Relaxed surfaces of Mn2B (Fddd)

Miller indices refer to the conventional cell with roughly a = 4.1 Å, b = 7.1 Å, c = 14.3 Å. A slab's termination, or an adsorbate's site, needn't be the most stable one. Unless it was free, the lattice is the bulk crystal's, which may come from another functional.

A (013) slab (20 B and 40 Mn atoms), relaxed in RPBE:
60
Lattice="4.1652 0 0 0 13.0708 0 0 0 23.3019" pbc="T T F"
B 3.715 6.279 7.235
B 0.45 12.814 7.235
Mn 2.609 2.872 7.311
Mn 1.556 9.407 7.311
Mn 2.556 0.175 7.629
Mn 1.609 6.71 7.629
Mn 0.591 4.503 7.747
B 2.704 4.938 7.719
Mn 3.574 11.038 7.747
B 1.461 11.474 7.719
Mn 0.486 1.774 7.922
Mn 3.679 8.309 7.922
B 1.495 3.16 9.222
B 2.67 9.695 9.222
Mn 3.632 6.236 9.356
Mn 0.534 12.771 9.356
Mn 2.602 1.357 9.617
Mn 3.594 3.612 9.638
Mn 1.563 7.892 9.617
Mn 0.571 10.148 9.638
Mn 1.596 5.252 9.954
Mn 2.569 11.787 9.954
B 0.509 1.745 10.115
B 3.657 8.28 10.115
B 3.619 0.194 11.169
B 0.546 6.73 11.169
Mn 1.523 3.214 11.339
Mn 2.642 9.749 11.339
Mn 3.618 4.875 11.623
Mn 0.547 11.411 11.623
Mn 1.536 0.58 11.679
Mn 2.629 7.116 11.679
Mn 3.605 2.242 11.963
Mn 0.56 8.777 11.963
B 1.536 5.262 12.133
B 2.629 11.797 12.133
B 2.591 3.711 13.187
B 1.574 10.246 13.187
Mn 3.679 0.204 13.348
Mn 0.486 6.739 13.348
Mn 1.512 1.843 13.664
Mn 0.519 4.099 13.686
Mn 2.654 8.379 13.664
Mn 3.646 10.635 13.686
Mn 2.616 5.755 13.946
Mn 1.549 12.291 13.946
B 3.578 2.296 14.08
B 0.587 8.831 14.08
Mn 2.568 3.682 15.38
Mn 1.597 10.217 15.38
B 0.621 0.518 15.582
Mn 2.674 0.953 15.555
B 3.544 7.053 15.582
Mn 1.491 7.488 15.555
Mn 0.474 5.281 15.673
Mn 3.692 11.816 15.673
Mn 0.526 2.584 15.991
Mn 3.639 9.119 15.991
B 2.533 5.713 16.066
B 1.632 12.248 16.066

A (013) slab with H added as an adsorbate (40 B, 1 H and 80 Mn atoms, net moment 1.6 μB), relaxed in RPBE with the first 64 atoms held:
121
Lattice="8.3304 0 0 0 13.0708 0 0 0 23.3019" pbc="T T F"
B 3.715 6.279 5.985
B 7.88 6.279 5.985
B 0.45 12.814 5.985
B 4.615 12.814 5.985
Mn 2.609 2.872 6.061
Mn 6.774 2.872 6.061
Mn 1.556 9.407 6.061
Mn 5.721 9.407 6.061
Mn 2.556 0.175 6.379
Mn 6.721 0.175 6.379
Mn 1.609 6.71 6.379
Mn 5.774 6.71 6.379
Mn 0.591 4.503 6.497
Mn 4.757 4.503 6.497
B 2.704 4.938 6.469
B 6.869 4.938 6.469
Mn 3.574 11.038 6.497
Mn 7.739 11.038 6.497
B 1.461 11.474 6.469
B 5.626 11.474 6.469
Mn 0.486 1.774 6.672
Mn 4.651 1.774 6.672
Mn 3.679 8.309 6.672
Mn 7.844 8.309 6.672
B 1.495 3.16 7.972
B 5.66 3.16 7.972
B 2.67 9.695 7.972
B 6.835 9.695 7.972
Mn 3.632 6.236 8.106
Mn 7.797 6.236 8.106
Mn 0.534 12.771 8.106
Mn 4.699 12.771 8.106
Mn 2.602 1.357 8.367
Mn 6.767 1.357 8.367
Mn 3.594 3.612 8.388
Mn 7.759 3.612 8.388
Mn 1.563 7.892 8.367
Mn 5.728 7.892 8.367
Mn 0.571 10.148 8.388
Mn 4.736 10.148 8.388
Mn 1.596 5.252 8.704
Mn 5.761 5.252 8.704
Mn 2.569 11.787 8.704
Mn 6.734 11.787 8.704
B 0.509 1.745 8.865
B 4.674 1.745 8.865
B 3.657 8.28 8.865
B 7.822 8.28 8.865
B 3.619 0.194 9.919
B 7.784 0.194 9.919
B 0.546 6.73 9.919
B 4.711 6.73 9.919
Mn 1.523 3.214 10.089
Mn 5.688 3.214 10.089
Mn 2.642 9.749 10.089
Mn 6.808 9.749 10.089
Mn 1.536 0.58 10.429
Mn 5.701 0.58 10.429
Mn 3.618 4.875 10.373
Mn 7.784 4.875 10.373
Mn 2.629 7.116 10.429
Mn 6.794 7.116 10.429
Mn 0.547 11.411 10.373
Mn 4.712 11.411 10.373
Mn 3.604 2.245 10.704
Mn 7.773 2.239 10.717
Mn 0.559 8.778 10.712
Mn 4.725 8.778 10.712
B 1.533 5.263 10.88
B 5.701 5.261 10.884
B 2.632 11.8 10.875
B 6.791 11.796 10.881
B 2.593 3.71 11.938
B 6.757 3.709 11.939
B 1.572 10.245 11.94
B 5.739 10.248 11.934
Mn 3.675 0.206 12.101
Mn 7.839 0.2 12.099
Mn 0.487 6.742 12.097
Mn 4.651 6.741 12.098
Mn 1.503 1.846 12.388
Mn 5.668 1.842 12.416
Mn 0.52 4.098 12.438
Mn 4.685 4.093 12.437
Mn 2.651 8.382 12.415
Mn 6.818 8.381 12.413
Mn 3.647 10.633 12.43
Mn 7.81 10.635 12.433
Mn 2.614 5.75 12.699
Mn 6.78 5.753 12.699
Mn 1.562 12.284 12.686
Mn 5.71 12.29 12.692
B 3.56 2.284 12.816
B 7.747 2.294 12.841
B 0.586 8.835 12.831
B 4.75 8.832 12.829
Mn 2.58 3.706 14.126
Mn 6.735 3.678 14.139
Mn 1.588 10.228 14.142
Mn 5.756 10.223 14.127
B 0.617 0.526 14.225
B 4.781 0.522 14.312
Mn 2.677 0.991 14.317
Mn 6.829 0.967 14.317
B 3.544 7.065 14.318
B 7.708 7.059 14.331
Mn 1.487 7.496 14.306
Mn 5.657 7.496 14.304
Mn 0.471 5.287 14.42
Mn 4.645 5.291 14.415
Mn 3.679 11.831 14.403
Mn 7.846 11.82 14.411
Mn 3.637 9.126 14.747
Mn 7.799 9.128 14.743
Mn 0.549 2.582 14.759
Mn 4.674 2.592 14.754
B 2.535 5.725 14.81
B 6.699 5.718 14.818
B 1.613 12.272 14.794
B 5.789 12.254 14.814
H 2.499 2.396 15.378

A (117) slab (24 B and 48 Mn atoms), relaxed in r2SCAN:
72
Lattice="4.1875 0 0 1.1722 14.5696 0 0 0 24.3481" pbc="T T F"
Mn 3.222 12.983 7.121
Mn 3.183 10.178 7.182
B 3.215 1.725 7.318
Mn 1.084 5.006 7.465
Mn 1.094 2.265 7.605
Mn 0.082 0.035 7.713
Mn 1.092 11.905 7.681
B 2.204 0.433 7.837
B 2.285 8.3 7.791
B 4.071 8.306 7.806
Mn 3.173 6.424 7.992
Mn 3.176 3.762 8.173
Mn 1.112 9.739 8.825
Mn 1.078 7.148 9.076
B 2.11 13.174 9.082
Mn 3.226 11.364 9.306
Mn 3.14 1.715 9.425
B 2.119 5.194 9.472
B 4.206 5.187 9.468
Mn 4.234 13.618 9.531
Mn 3.161 8.738 9.664
Mn 1.054 3.36 9.853
B 1.12 11.705 9.891
Mn 1.036 0.635 9.955
Mn 3.181 6.621 10.749
B 4.318 10.199 10.739
Mn 3.139 3.937 10.948
Mn 1.067 8.269 11.171
Mn 2.173 13.154 11.201
B 2.029 2.081 11.276
B 4.223 2.08 11.279
Mn 1.048 5.58 11.356
Mn 2.165 10.462 11.354
Mn 3.097 0.209 11.629
B 3.142 8.536 11.779
Mn 4.237 12.087 11.777
Mn 1.051 3.515 12.571
B 2.146 7.067 12.569
Mn 1.019 0.824 12.719
Mn 3.123 5.141 12.995
Mn 4.24 10.023 12.992
Mn 3.115 2.449 13.148
B 3.258 13.522 13.073
B 5.252 13.523 13.069
Mn 4.22 7.333 13.178
Mn 2.148 11.665 13.401
B 0.969 5.403 13.609
Mn 2.107 8.982 13.599
Mn 3.079 0.398 14.393
B 4.168 3.898 14.458
Mn 4.234 12.243 14.495
Mn 2.127 6.864 14.685
Mn 1.054 1.984 14.818
B 1.08 10.415 14.88
B 3.171 10.409 14.877
Mn 2.147 13.888 14.923
Mn 2.062 4.238 15.042
B 3.178 2.428 15.266
Mn 4.21 8.455 15.271
Mn 4.175 5.864 15.523
Mn 2.112 11.841 16.175
Mn 2.114 9.179 16.356
B 1.912 0.6 16.511
B 1.216 7.297 16.543
Mn 4.033 0.998 16.636
B 3.002 7.302 16.558
Mn 4.196 3.697 16.668
Mn 4.193 13.337 16.743
Mn 4.203 10.596 16.885
B 2.073 13.878 17.03
Mn 2.066 2.62 17.228
Mn 2.105 5.424 17.166

A (131) slab (20 B and 40 Mn atoms), relaxed in r2SCAN:
60
Lattice="7.2114 0 0 -1.7925 7.3566 0 0 0 24.6403" pbc="T T F"
B 2.671 3.466 7.412
Mn 0.99 0.304 7.6
Mn 5.718 1.523 7.817
B 2.566 7.158 7.81
Mn 3.307 1.622 7.913
Mn 0.834 2.758 8.026
Mn 4.514 4.023 8.199
Mn -0.35 5.187 8.364
Mn 2.142 5.184 8.377
Mn 4.444 6.462 8.558
B 1.034 6.976 8.606
B 2.653 3.202 9.271
B 6.269 3.213 9.258
B -1.009 6.798 9.791
Mn 4.496 0.121 9.891
Mn 2.06 1.196 9.986
Mn 6.886 1.266 9.979
Mn 4.492 2.431 10.136
Mn 0.846 3.741 10.313
Mn 3.267 4.91 10.495
Mn 5.656 4.882 10.539
Mn 0.868 6.058 10.657
B 4.486 6.706 10.786
B 2.648 2.936 11.186
B 6.275 2.927 11.196
B 2.636 6.54 11.836
Mn -0.94 7.172 11.91
Mn 3.242 1.016 12.068
Mn 5.648 0.999 12.089
Mn 0.84 2.172 12.235
Mn 4.454 3.397 12.405
Mn -0.354 4.57 12.552
Mn 2.053 4.553 12.572
Mn 4.441 5.754 12.73
B 0.866 6.386 12.805
B 6.23 2.643 13.444
B 2.646 2.633 13.454
B -0.985 6.22 13.854
Mn 2.634 6.868 13.984
Mn 2.028 0.66 14.145
Mn 6.849 0.688 14.101
Mn 4.449 1.829 14.327
Mn 0.802 3.139 14.505
Mn 5.62 4.303 14.661
Mn 3.235 4.373 14.655
Mn 0.798 5.449 14.75
B 4.511 6.128 14.849
B 2.641 2.368 15.369
B 6.237 2.357 15.382
B 2.468 5.95 16.035
Mn -0.942 6.463 16.083
Mn 3.152 0.386 16.264
Mn 5.644 0.382 16.277
Mn 0.781 1.547 16.441
Mn 4.461 2.811 16.614
Mn 1.987 3.947 16.728
Mn -0.424 4.046 16.824
B 0.936 5.768 16.83
Mn 4.304 5.265 17.04
B 2.623 2.103 17.229

A (115) slab (20 B and 40 Mn atoms), relaxed in r2SCAN:
60
Lattice="4.1875 0 0 -0.9573 11.5876 0 0 0 25.6017" pbc="T T F"
B 2.234 11.523 7.431
Mn 3.183 8.308 7.462
Mn 1.056 9.874 7.704
B 1.171 4.992 7.804
Mn 3.245 5.567 7.993
Mn 0.029 1.651 8.113
Mn 1.124 7.171 8.309
Mn 2.261 3.364 8.449
B 0.187 3.771 8.485
Mn 3.243 10.578 8.812
Mn 2.048 0.682 8.926
B 0.121 8.764 9.414
B 2.089 8.792 9.4
Mn 1.085 5.334 9.885
B 3.073 2.201 10.042
Mn 3.187 7.028 10.029
Mn 1.011 2.717 10.414
Mn 1.123 10.393 10.461
Mn 0.002 0.477 10.616
Mn 3.164 4.345 10.578
B 2.095 0.933 11.07
Mn 1.095 7.762 11.064
Mn 3.18 9.439 11.21
B -0.047 5.979 11.662
B 2.186 5.977 11.668
Mn 3.13 2.533 12.147
B 0.042 11.041 12.24
Mn 1.04 4.195 12.292
Mn 3.184 7.595 12.73
Mn 2.139 11.477 12.711
Mn 1.003 1.558 12.872
Mn 1.09 9.263 12.891
Mn 3.146 4.958 13.309
B 3.188 9.699 13.362
Mn 1.057 6.619 13.455
B 0.047 3.174 13.939
B 2.001 3.176 13.934
Mn 0.05 11.301 14.392
Mn 3.092 1.39 14.538
B 2.092 8.219 14.532
Mn 1.022 4.807 15.023
Mn -0.003 8.676 14.986
Mn 2.106 10.347 15.141
Mn 3.176 6.436 15.188
Mn 1 2.125 15.573
B 1.114 6.951 15.56
Mn 3.102 3.819 15.717
B 2.098 0.361 16.202
B 4.065 0.389 16.188
Mn 2.139 8.47 16.676
Mn -0.013 10.162 16.79
B -0.188 5.381 17.116
Mn 1.926 5.789 17.153
Mn 3.063 1.982 17.293
Mn -0.029 7.502 17.489
Mn 0.942 3.585 17.609
B 3.016 4.16 17.798
Mn 2.174 10.866 17.898
Mn 1.004 0.845 18.14
B 0.996 9.218 18.171
